Relaxed structures: Pmc21 ScAlN2(110) [wurtzite (10-10)] on P4/nmm LaSF(101)

3 cells of ScAlN2(110) on 3 of LaSF(101), with [1-11] along [10-1]; the film is strained by +1.5% and −4.6% in the plane and +1.8% along its normal. The learned potential PET-MAD placed the film on the substrate, for up to three pairs of terminations. DFT then relaxed up to 6 Å on each side of the interface, with the rest of the substrate held and the rest of the film rigid, and the same atoms of each slab alone.

The interface (42 Al, 36 F, 36 La, 84 N, 36 S and 42 Sc atoms), relaxed in r2SCAN+rVV10:
276
Lattice="0 8.023 0 -12.1158 0 0 0 0 53.76" pbc="T T F"
S -10.09 1.739 6.598
S -6.052 1.739 6.598
S -2.013 1.739 6.598
F -10.102 5.128 7.057
F -6.063 5.128 7.057
F -2.025 5.128 7.057
La -12.112 3.432 7.728
La -8.074 3.432 7.728
La -4.035 3.432 7.728
La -10.098 7.359 8.074
La -6.06 7.359 8.074
La -2.021 7.359 8.074
F -8.081 6.023 8.639
F -4.043 6.023 8.639
F -0.004 6.023 8.639
S -8.078 0.999 9.379
S -4.039 0.999 9.379
S -0.001 0.999 9.379
S -10.095 3.841 9.985
S -6.057 3.841 9.985
S -2.018 3.841 9.985
F -10.096 6.922 10.552
F -6.057 6.922 10.552
F -2.019 6.922 10.552
La -8.078 5.497 11.33
La -4.039 5.497 11.33
La 0 5.497 11.33
La -10.096 1.307 11.505
La -6.058 1.307 11.505
La -2.019 1.307 11.505
F -8.077 7.914 12.301
F -4.039 7.914 12.301
F 0 7.914 12.301
S -8.077 2.993 12.831
S -4.039 2.993 12.831
S 0 2.993 12.831
S -10.097 5.829 13.516
S -6.058 5.829 13.516
S -2.019 5.829 13.516
F -10.097 0.908 14.046
F -6.058 0.908 14.046
F -2.019 0.908 14.046
La -8.077 7.556 14.847
La -4.039 7.556 14.847
La 0 7.556 14.847
La -10.097 3.299 14.99
La -6.058 3.299 14.99
La -2.019 3.299 14.99
F -8.077 1.924 15.791
F -4.039 1.924 15.791
F 0 1.924 15.791
S -8.077 5.026 16.321
S -4.039 5.026 16.321
S 0 5.026 16.321
S -10.097 7.862 17.006
S -6.058 7.862 17.006
S -2.019 7.862 17.006
F -10.097 2.941 17.536
F -6.058 2.941 17.536
F -2.019 2.941 17.536
La -8.077 1.566 18.337
La -4.039 1.566 18.337
La 0 1.566 18.337
La -10.097 5.332 18.48
La -6.058 5.332 18.48
La -2.019 5.332 18.48
F -8.077 3.957 19.281
F -4.039 3.957 19.281
F 0 3.957 19.281
S -8.077 7.059 19.811
S -4.039 7.059 19.811
S 0 7.059 19.811
S -10.097 1.872 20.495
S -6.058 1.872 20.495
S -2.019 1.872 20.495
F -10.097 4.974 21.025
F -6.058 4.974 21.025
F -2.019 4.974 21.025
La -12.056 3.616 21.801
La -4.077 3.554 21.807
La -2.001 7.356 21.905
La -8.097 3.57 21.984
La -10.051 7.362 21.966
La -6.141 7.412 22.016
F -4.032 5.971 22.63
F -8.091 5.971 22.762
F -0.003 6.046 22.807
S -12.023 0.99 23.368
S -8.229 0.959 23.451
S -4.009 0.954 23.466
S -1.98 3.977 23.773
S -10.142 4.043 24.032
S -6.012 3.897 24.095
F -6.072 6.881 24.367
F -1.969 6.996 24.728
La -4.069 5.816 25.026
La -1.893 1.552 25.183
La -0.093 5.511 25.322
F -10.14 6.853 25.498
La -7.916 5.875 25.671
La -10.084 1.291 25.86
F -7.048 0.102 26.465
La -5.777 2.196 26.516
S -3.356 3.666 26.613
S -0.057 3.017 26.691
F -5.65 5.948 26.749
S -8.393 3.282 26.786
F -0.357 7.705 26.788
N -9.874 0.827 28.249
N -8.135 6.186 28.281
Sc -6.351 7.278 28.341
N -4.195 0.876 28.376
Sc -2.392 2.027 28.494
N -5.809 3.384 28.549
Sc -10.511 4.399 28.516
N -1.953 5.977 28.52
Al -0.545 7.135 28.567
Al -8.507 1.921 28.761
Al -4.366 4.483 28.765
N -11.1 6.314 29.106
Al -9.467 7.229 29.169
N -7.036 0.941 29.313
N -12.061 3.588 29.44
Sc -7.334 4.543 29.388
Sc -3.295 7.24 29.437
N -1.151 0.632 29.528
Sc -11.389 1.712 29.577
Al -5.398 1.877 29.555
N -3.022 3.529 29.59
N -5.103 6.037 29.561
N -9.101 3.378 29.724
Al -1.465 4.59 29.68
Sc -11.394 5.822 31.241
N -9.227 7.35 31.218
Sc -7.398 0.488 31.334
N -5.167 2.043 31.422
N -6.94 4.652 31.442
Al -1.389 0.39 31.484
N -10.922 1.896 31.547
Al -9.474 3.067 31.532
Sc -3.308 3.184 31.546
N -1.217 4.811 31.539
Al -5.45 5.768 31.458
N -2.925 7.354 31.469
N -8.066 2.118 32.323
N -4.095 4.867 32.348
N -12.107 7.432 32.276
Al -10.475 0.355 32.383
Al -6.462 3.119 32.387
Sc -0.22 3.132 32.403
Sc -8.352 5.772 32.419
Al -2.463 5.841 32.436
Sc -4.343 0.402 32.467
N -1.992 1.884 32.527
N -10.159 4.585 32.497
N -6.136 7.255 32.489
N -10.208 0.599 34.296
Sc -8.351 1.759 34.316
N -6.17 3.274 34.296
Sc -4.312 4.434 34.316
N -2.131 5.948 34.296
Sc -0.274 7.108 34.316
N -3.868 0.55 34.445
Al -2.357 1.651 34.399
N -11.945 3.224 34.445
Al -10.434 4.325 34.399
N -7.907 5.899 34.445
Al -6.396 7 34.399
N -0.976 0.731 35.267
Al -11.452 1.684 35.334
N -9.053 3.405 35.267
Al -7.414 4.358 35.334
N -5.015 6.08 35.267
Al -3.375 7.032 35.334
N -7.066 0.47 35.443
Sc -5.285 1.676 35.406
N -3.028 3.144 35.443
Sc -1.246 4.35 35.406
N -11.105 5.818 35.443
Sc -9.323 7.024 35.406
N -11.177 1.881 37.246
N -7.138 4.556 37.246
N -3.099 7.23 37.246
Al -7.364 0.259 37.349
Sc -1.242 0.367 37.266
Al -3.325 2.933 37.349
Sc -9.319 3.042 37.266
Al -11.402 5.607 37.349
Sc -5.281 5.716 37.266
N -4.836 1.832 37.395
N -0.797 4.506 37.395
N -8.875 7.181 37.395
N -1.944 2.013 38.217
N -10.021 4.688 38.217
N -5.983 7.362 38.217
Al -4.343 0.291 38.283
Al -0.305 2.966 38.283
Al -8.382 5.64 38.283
Sc -10.291 0.284 38.355
N -8.034 1.752 38.392
Sc -6.253 2.958 38.355
N -3.996 4.426 38.392
Sc -2.214 5.632 38.355
N -12.073 7.101 38.392
N -4.068 0.489 40.196
Sc -2.21 1.649 40.215
N -0.029 3.164 40.196
Sc -10.287 4.324 40.215
N -8.106 5.838 40.196
Sc -6.249 6.998 40.215
N -9.843 0.44 40.345
Al -8.332 1.541 40.298
N -5.804 3.114 40.345
Al -4.293 4.215 40.298
N -1.766 5.789 40.345
Al -0.255 6.89 40.298
N -6.951 0.621 41.166
Al -5.312 1.574 41.233
N -2.912 3.295 41.166
Al -1.273 4.248 41.233
N -10.99 5.97 41.166
Al -9.35 6.922 41.233
N -0.926 0.36 41.342
Sc -11.259 1.566 41.305
N -9.003 3.034 41.342
Sc -7.221 4.24 41.305
N -4.964 5.708 41.342
Sc -3.182 6.915 41.305
N -5.025 1.752 43.125
N -0.987 4.427 43.125
N -9.064 7.101 43.125
Sc -7.199 0.236 43.161
Sc -3.161 2.911 43.161
Sc -11.238 5.585 43.161
Al -1.207 0.132 43.257
N -10.811 1.71 43.309
Al -9.284 2.806 43.257
N -6.773 4.384 43.309
Al -5.245 5.481 43.257
N -2.734 7.059 43.309
Al -10.316 0.134 44.135
N -7.914 1.865 44.124
Al -6.278 2.808 44.135
N -3.875 4.539 44.124
Al -2.239 5.482 44.135
N -11.953 7.213 44.124
Sc -4.158 0.185 44.223
Sc -0.119 2.859 44.223
Sc -8.197 5.534 44.223
N -1.86 1.628 44.277
N -9.937 4.303 44.277
N -5.899 6.977 44.277
N -10.002 0.282 46.062
N -5.963 2.957 46.062
N -1.925 5.631 46.062
Al -2.134 1.417 46.242
Sc -8.168 1.464 46.165
Al -10.211 4.091 46.242
Sc -4.13 4.139 46.165
Al -6.172 6.766 46.242
Sc -0.091 6.813 46.165
N -3.698 0.358 46.252
N -11.775 3.033 46.252
N -7.736 5.707 46.252
Al -11.372 1.347 46.717
Al -7.333 4.022 46.717
Al -3.294 6.696 46.717
N -6.792 0.263 47.145
N -0.765 0.46 47.069
N -2.753 2.937 47.145
N -8.842 3.134 47.069
N -10.83 5.611 47.145
N -4.804 5.809 47.069
Sc -5.163 1.396 47.245
Sc -1.124 4.07 47.245
Sc -9.201 6.745 47.245

The strained slab of Pmc21 ScAlN2(110) [wurtzite (10-10)] alone (42 Al, 84 N and 42 Sc atoms), relaxed in r2SCAN+rVV10:
168
Lattice="0 8.023 0 -12.1158 0 0 0 0 32" pbc="T T F"
Sc -2.51 1.839 6.573
Sc -10.588 4.513 6.573
Sc -6.549 7.188 6.573
N -10.071 0.691 6.707
N -4.208 0.792 6.741
N -6.032 3.365 6.707
N -0.169 3.466 6.741
N -1.994 6.039 6.707
N -8.247 6.141 6.741
Al -8.683 1.721 7.086
Al -4.645 4.396 7.086
Al -0.606 7.07 7.086
N -7.159 0.834 7.533
N -3.12 3.509 7.533
N -11.197 6.183 7.533
Sc -11.502 1.799 7.648
Al -5.534 1.815 7.578
Sc -7.463 4.473 7.648
Al -1.496 4.49 7.578
Sc -3.424 7.148 7.648
Al -9.573 7.164 7.578
N -1.217 0.654 7.771
N -9.294 3.328 7.771
N -5.255 6.002 7.771
N -5.271 1.99 9.548
N -1.232 4.664 9.548
N -9.309 7.338 9.548
Sc -7.431 0.437 9.565
Sc -3.393 3.111 9.565
Sc -11.47 5.786 9.565
Al -1.492 0.363 9.684
N -11.06 1.927 9.684
Al -9.569 3.037 9.684
N -7.021 4.601 9.684
Al -5.53 5.712 9.684
N -2.982 7.276 9.684
N -8.168 2.085 10.487
N -4.129 4.76 10.487
N -0.091 7.434 10.487
Al -10.566 0.381 10.561
Sc -4.389 0.381 10.633
Al -6.527 3.055 10.561
Sc -0.35 3.055 10.633
Sc -8.427 5.729 10.633
Al -2.489 5.729 10.561
N -2.133 1.855 10.702
N -10.21 4.529 10.702
N -6.171 7.203 10.702
N -10.283 0.558 12.481
Sc -8.426 1.718 12.501
N -6.244 3.232 12.481
Sc -4.387 4.392 12.501
N -2.206 5.906 12.481
Sc -0.348 7.066 12.501
N -3.942 0.508 12.63
Al -2.432 1.609 12.584
N -12.02 3.183 12.63
Al -10.509 4.284 12.584
N -7.981 5.857 12.63
Al -6.47 6.958 12.584
N -1.051 0.689 13.452
Al -11.527 1.642 13.518
N -9.128 3.364 13.452
Al -7.488 4.316 13.518
N -5.089 6.038 13.452
Al -3.45 6.991 13.518
N -7.141 0.428 13.627
Sc -5.359 1.634 13.59
N -3.102 3.102 13.627
Sc -1.321 4.308 13.59
N -11.179 5.777 13.627
Sc -9.398 6.983 13.59
N -11.251 1.84 15.431
N -7.212 4.514 15.431
N -3.174 7.189 15.431
Al -7.438 0.217 15.533
Sc -1.317 0.326 15.45
Al -3.4 2.892 15.533
Sc -9.394 3 15.45
Al -11.477 5.566 15.533
Sc -5.355 5.674 15.45
N -4.911 1.79 15.58
N -0.872 4.465 15.58
N -8.949 7.139 15.58
N -2.019 1.972 16.401
N -10.096 4.646 16.401
N -6.057 7.32 16.401
Sc -10.366 0.242 16.54
Al -4.418 0.25 16.468
Sc -6.327 2.916 16.54
Al -0.379 2.924 16.468
Al -8.457 5.599 16.468
Sc -2.289 5.591 16.54
N -8.109 1.71 16.577
N -4.07 4.385 16.577
N -0.032 7.059 16.577
N -4.142 0.448 18.38
Sc -2.285 1.608 18.4
N -0.103 3.122 18.38
Sc -10.362 4.282 18.4
N -8.181 5.796 18.38
Sc -6.323 6.957 18.4
N -9.917 0.398 18.529
Al -8.406 1.5 18.483
N -5.879 3.073 18.529
Al -4.368 4.174 18.483
N -1.84 5.747 18.529
Al -0.329 6.848 18.483
N -7.026 0.58 19.351
Al -5.386 1.532 19.418
N -2.987 3.254 19.351
Al -1.348 4.207 19.418
N -11.064 5.928 19.351
Al -9.425 6.881 19.418
N -1 0.318 19.527
Sc -11.334 1.524 19.489
N -9.077 2.992 19.527
Sc -7.295 4.199 19.489
N -5.038 5.667 19.527
Sc -3.257 6.873 19.489
Sc -7.274 0.195 21.346
N -5.1 1.711 21.31
Sc -3.235 2.869 21.346
N -1.061 4.385 21.31
Sc -11.312 5.543 21.346
N -9.138 7.06 21.31
Al -1.281 0.09 21.441
Al -9.358 2.765 21.441
Al -5.32 5.439 21.441
N -10.886 1.668 21.494
N -6.847 4.343 21.494
N -2.808 7.017 21.494
Al -10.391 0.092 22.32
N -7.988 1.823 22.309
Al -6.352 2.767 22.32
N -3.95 4.497 22.309
Al -2.314 5.441 22.32
N -12.027 7.172 22.309
Sc -4.233 0.143 22.408
Sc -0.194 2.818 22.408
Sc -8.271 5.492 22.408
N -1.935 1.587 22.462
N -10.012 4.261 22.462
N -5.973 6.935 22.462
N -10.076 0.24 24.247
N -6.038 2.915 24.247
N -1.999 5.589 24.247
Sc -8.243 1.423 24.35
Sc -4.204 4.097 24.35
Sc -0.166 6.771 24.35
N -3.772 0.317 24.436
Al -2.208 1.375 24.426
N -11.849 2.991 24.436
Al -10.285 4.05 24.426
N -7.811 5.665 24.436
Al -6.247 6.724 24.426
Al -11.446 1.306 24.902
Al -7.407 3.98 24.902
Al -3.369 6.654 24.902
N -6.866 0.221 25.33
N -0.84 0.418 25.254
N -2.828 2.895 25.33
N -8.917 3.093 25.254
N -10.905 5.57 25.33
N -4.878 5.767 25.254
Sc -5.237 1.354 25.43
Sc -1.199 4.029 25.43
Sc -9.276 6.703 25.43
